Relaxed structures: P63/mmc Dy(10-10) on F-43m ZnSe(100)

3 cells of Dy(10-10) on 4 of ZnSe(100), with [0001] along [001]; the film is strained by +4.0% and +1.5% in the plane and −1.8% along its normal. The learned potential PET-MAD placed the film on the substrate, for up to three pairs of terminations. DFT then relaxed up to 6 Å on each side of the interface, with the rest of the substrate held and the rest of the film rigid, and the same atoms of each slab alone.

The interface (Dy24Se28Zn28), relaxed in r2SCAN+rVV10:
80
Lattice="3.9914 3.9914 0 -7.9828 7.9828 0 0 0 44.8" pbc="T T F"
Se -0.01 1.993 6.858
Se -4.001 5.985 6.858
Zn -0.003 0.492 8.584
Zn 0 3.499 8.58
Zn -3.995 4.484 8.584
Zn -3.992 7.491 8.58
Se -1.997 3.993 9.901
Se 1.991 3.994 9.904
Se -5.989 7.984 9.901
Se -2.001 7.985 9.904
Zn -1.974 5.989 11.331
Zn 1.976 5.99 11.333
Zn -5.965 9.981 11.331
Zn -2.016 9.982 11.333
Se 0 1.996 12.738
Se -3.991 5.987 12.738
Se 0 5.987 12.738
Se -3.991 9.979 12.738
Zn 0 0 14.149
Zn -3.991 3.991 14.149
Zn 0 3.991 14.149
Zn -3.991 7.983 14.149
Se -1.996 3.991 15.56
Se 1.996 3.991 15.56
Se -5.987 7.983 15.56
Se -1.996 7.983 15.56
Zn -1.996 1.996 16.971
Zn 1.996 1.996 16.971
Zn -5.987 5.987 16.971
Zn -1.996 5.987 16.971
Se 0 1.996 18.382
Se -3.991 5.987 18.382
Se 0 5.987 18.382
Se -3.991 9.979 18.382
Zn 0 0 19.793
Zn -3.991 3.991 19.793
Zn 0 3.991 19.793
Zn -3.991 7.983 19.793
Se -1.976 3.903 21.191
Se -1.985 7.974 21.202
Se -6.012 8.093 21.184
Se 1.994 4.01 21.253
Zn -2.152 10.072 22.491
Zn -1.791 5.883 22.554
Zn 2.028 2.046 22.714
Zn 1.939 5.98 22.742
Se -3.98 6.061 23.6
Se -0.006 2.023 24.09
Se -3.951 9.929 24.146
Se -0.006 5.874 24.247
Zn -0.648 8.193 24.882
Zn -3.057 7.524 25.268
Zn 3.953 4.015 25.572
Zn -0.559 2.542 26.428
Se -5.489 7.593 26.528
Se -2.71 4.553 26.629
Dy -0.793 6.599 27.303
Dy -3.524 9.573 27.275
Dy 1.768 4.141 27.755
Dy -4.153 6.12 28.527
Dy -7.02 8.875 28.546
Dy -1.557 3.426 28.936
Dy -2.173 8.091 30.569
Dy -4.854 10.723 30.616
Dy 0.412 5.464 30.734
Dy -5.534 7.427 31.632
Dy -0.192 2.076 31.747
Dy -2.925 4.821 31.722
Dy 1.779 4.106 33.798
Dy -0.882 6.767 33.798
Dy -3.543 9.428 33.798
Dy -1.548 3.442 34.797
Dy -4.209 6.103 34.797
Dy -6.87 8.764 34.797
Dy 0.447 5.439 36.795
Dy -2.214 8.1 36.795
Dy -4.875 10.761 36.795
Dy -0.215 2.112 37.796
Dy -2.876 4.773 37.796
Dy -5.537 7.434 37.796

The strained slab of P63/mmc Dy(10-10) alone (Dy24), relaxed in r2SCAN+rVV10:
24
Lattice="3.9914 3.9914 0 -7.9828 7.9828 0 0 0 24" pbc="T T F"
Dy 1.8 4.139 7.006
Dy -0.861 6.8 7.004
Dy -3.522 9.461 7.005
Dy -1.527 3.474 8.023
Dy -4.187 6.135 8.023
Dy -6.848 8.795 8.023
Dy 0.468 5.471 9.922
Dy -2.191 8.131 9.922
Dy -4.852 10.791 9.922
Dy -0.196 2.144 10.946
Dy -2.857 4.805 10.947
Dy -5.518 7.466 10.947
Dy 1.8 4.141 13.095
Dy -0.861 6.802 13.095
Dy -3.522 9.463 13.095
Dy -1.527 3.478 14.094
Dy -4.188 6.138 14.094
Dy -6.849 8.799 14.094
Dy 0.468 5.474 16.092
Dy -2.193 8.135 16.092
Dy -4.854 10.796 16.092
Dy -0.194 2.147 17.093
Dy -2.855 4.808 17.093
Dy -5.516 7.469 17.093

The interface (Dy24Se28Zn28), relaxed in r2SCAN+rVV10:
80
Lattice="3.9914 3.9914 0 -7.9828 7.9828 0 0 0 43.2" pbc="T T F"
Zn 1.99 2.002 6.685
Zn -2.001 5.994 6.685
Se -0.246 1.996 6.809
Se -4.238 5.988 6.809
Se 0.238 5.988 6.804
Se -3.754 9.979 6.804
Zn -0.005 3.993 8.272
Zn 3.988 3.991 8.271
Zn -3.996 7.985 8.272
Zn -0.004 7.982 8.271
Se -2 4.002 9.7
Se 1.991 3.98 9.7
Se -5.991 7.994 9.7
Se -2.001 7.972 9.7
Zn -1.996 1.996 11.112
Zn 1.996 1.996 11.112
Zn -5.987 5.987 11.112
Zn -1.996 5.987 11.112
Se 0 1.996 12.523
Se -3.991 5.987 12.523
Se 0 5.987 12.523
Se -3.991 9.979 12.523
Zn 0 0 13.934
Zn -3.991 3.991 13.934
Zn 0 3.991 13.934
Zn -3.991 7.983 13.934
Se -1.996 3.991 15.345
Se 1.996 3.991 15.345
Se -5.987 7.983 15.345
Se -1.996 7.983 15.345
Zn -1.996 1.996 16.756
Zn 1.996 1.996 16.756
Zn -5.987 5.987 16.756
Zn -1.996 5.987 16.756
Se 0 1.996 18.168
Se -3.991 5.987 18.168
Se 0 5.987 18.168
Se -3.991 9.979 18.168
Zn -0.055 3.989 19.568
Zn -7.973 7.986 19.573
Zn -3.931 7.978 19.568
Zn -0.017 7.986 19.593
Se 1.959 4.021 20.919
Se -5.934 7.942 20.936
Se -2.029 4.037 21.028
Se -1.984 7.947 21.062
Zn -5.948 9.977 22.246
Zn -5.975 5.985 22.415
Zn 1.906 6.001 22.367
Zn -1.982 5.976 22.546
Se 0.007 1.775 23.581
Se -4.027 10.27 23.739
Se 0.037 5.911 23.992
Se -4.039 5.955 23.984
Zn 0.646 3.617 24.992
Zn -4.035 8.24 25.082
Dy -3.804 3.926 26.099
Dy -6.338 6.5 26.146
Dy -1.084 1.271 26.152
Dy -5.712 9.898 27.185
Dy -0.381 4.613 27.439
Dy -3.101 7.2 27.499
Dy -2.397 2.599 29.249
Dy -7.716 7.896 29.175
Dy -5.079 5.213 29.291
Dy 0.949 3.243 30.268
Dy -1.722 5.892 30.329
Dy -4.43 8.581 30.295
Dy -1.073 1.243 32.396
Dy -3.734 3.904 32.396
Dy -6.395 6.565 32.396
Dy -0.409 4.572 33.395
Dy -3.07 7.232 33.395
Dy -5.731 9.893 33.395
Dy -2.405 2.577 35.393
Dy -5.066 5.237 35.393
Dy -7.727 7.898 35.393
Dy 0.925 3.241 36.394
Dy -1.736 5.902 36.394
Dy -4.397 8.563 36.394
